Relaxed surfaces of Nd2BiO (P4/nmm)

Miller indices refer to the conventional cell with roughly a = 4.7 Å, c = 9.3 Å. A slab's termination, or an adsorbate's site, needn't be the most stable one. Unless it was free, the lattice is the bulk crystal's, which may come from another functional.

A (001) slab (4 Bi, 8 Nd and 4 O atoms), relaxed in r2SCAN:
16
Lattice="4.6583 0 0 0 4.6583 0 0 0 31.0307" pbc="T T F"
Nd 1.165 1.165 7.919
Bi 3.494 3.494 8.045
O 1.165 1.165 10.16
Nd 3.494 1.165 10.962
Nd 1.165 3.494 10.962
O 3.494 3.494 11.642
Bi 1.165 1.165 13.634
Nd 3.494 3.494 14.101
Nd 1.165 1.165 16.93
Bi 3.494 3.494 17.396
O 1.165 1.165 19.389
Nd 3.494 1.165 20.069
Nd 1.165 3.494 20.069
O 3.494 3.494 20.871
Bi 1.165 1.165 22.986
Nd 3.494 3.494 23.111

A (110) slab (8 Bi, 16 Nd and 8 O atoms), relaxed in r2SCAN:
32
Lattice="6.5878 0 0 0 9.2082 0 0 0 28.6957" pbc="T T F"
Nd 4.941 0 8.101
Bi 6.567 2.719 9.236
Bi 3.314 6.489 9.236
O 3.405 0.913 9.445
O 6.477 8.295 9.445
Nd 3.291 3.23 9.743
Nd 0.003 5.978 9.743
Nd 1.647 0 10.7
Nd 4.941 0 11.204
O 0.089 0.706 12.618
Nd 0.056 3.129 12.645
Nd 3.238 6.079 12.645
O 3.204 8.502 12.618
Bi 3.357 2.741 12.821
Bi 6.525 6.467 12.821
Nd 1.647 0 14.246
Nd 4.941 0 14.45
Bi 0.063 2.741 15.875
Bi 3.231 6.467 15.875
O 3.383 0.706 16.078
Nd 3.35 3.129 16.051
Nd 6.532 6.079 16.051
O 6.498 8.502 16.078
Nd 1.647 0 17.492
Nd 4.941 0 17.995
Nd 6.584 3.23 18.953
Nd 3.297 5.978 18.953
O 0.111 0.913 19.25
O 3.183 8.295 19.25
Bi 3.274 2.719 19.46
Bi 0.02 6.489 19.46
Nd 1.647 0 20.595
